Relaxed structures from a DFT study of the aqueous cleavage of the Si-C bond of Si(OH)3-CH3 (a cluster model of a low-k organosilicate) by OH⁻; 3 further explicit waters

They can include metastable forms and fragments. Learned potentials proposed many of the starting structures.

The reactants' complex (1 C, 13 H, 7 O and 1 Si atoms, charge -1, singlet), relaxed in B3LYP-D4 in a continuum of water:
22
pbc="F F F"
O -1.085 -0.68 0.211
Si -0.407 -0.431 -1.221
O 1.184 -0.962 -1.245
O -0.394 1.197 -1.616
C -1.233 -1.287 -2.649
O 0.423 -1.352 2.213
O 0.688 2.475 0.67
O 2.314 0.206 1.084
O -1.65 1.385 1.703
H -1.494 0.585 1.098
H 1.738 -0.613 -0.515
H -0.013 1.769 -0.913
H -1.24 -2.378 -2.499
H -0.715 -1.078 -3.6
H -2.278 -0.953 -2.752
H -0.184 -1.151 1.419
H 1.338 1.767 0.875
H 0.63 -2.295 2.148
H 3.2 0.157 1.471
H 1.736 -0.391 1.631
H -2.428 1.833 1.341
H -0.132 2.195 1.144

The products' complex (1 C, 13 H, 7 O and 1 Si atoms, charge -1, singlet), relaxed in B3LYP-D4 in a continuum of water:
22
pbc="F F F"
O 1.988 -1.161 -0.518
Si 1.83 0.486 -0.49
O 1.248 1.013 -1.96
O 3.381 1.072 -0.607
C -2.08 -0.395 -1.05
O 0.983 1.012 0.743
O -0.289 -0.498 2.418
O -0.887 2.845 0.422
O 0.125 -2.656 0.843
H 1.303 -1.7 -0.052
H 0.287 0.989 -2.064
H 3.989 0.814 0.1
H -3.017 -0.838 -1.417
H -1.235 -1.048 -1.311
H -1.935 0.592 -1.514
H -2.125 -0.28 0.042
H 0.202 0.111 1.768
H -1.206 -0.186 2.416
H -1.609 2.386 -0.029
H -0.17 2.147 0.524
H -0.648 -2.781 0.271
H -0.133 -1.925 1.465

An intermediate (1 C, 13 H, 7 O and 1 Si atoms, charge -1, singlet), relaxed in B3LYP-D4 in a continuum of water:
22
pbc="F F F"
O -0.378 -0.024 1.533
Si -0.597 0.912 0.107
O -0.586 0.119 -1.416
O 1.214 0.997 -0.057
C -0.757 2.78 0.3
O -2.364 0.685 0.161
O 2.718 -1.153 -0.515
O 0.804 -2.479 1.027
O -1.084 -2.626 -1.088
H -1.232 -0.226 1.943
H 0.304 0.065 -1.795
H 1.629 1.476 0.674
H 0.02 3.187 0.969
H -0.608 3.26 -0.683
H -1.741 3.094 0.679
H -2.646 -0.193 -0.134
H 2.164 -0.328 -0.375
H 2.654 -1.342 -1.463
H 0.382 -1.628 1.297
H 1.559 -2.173 0.475
H -1.002 -1.668 -1.294
H -0.451 -2.734 -0.345
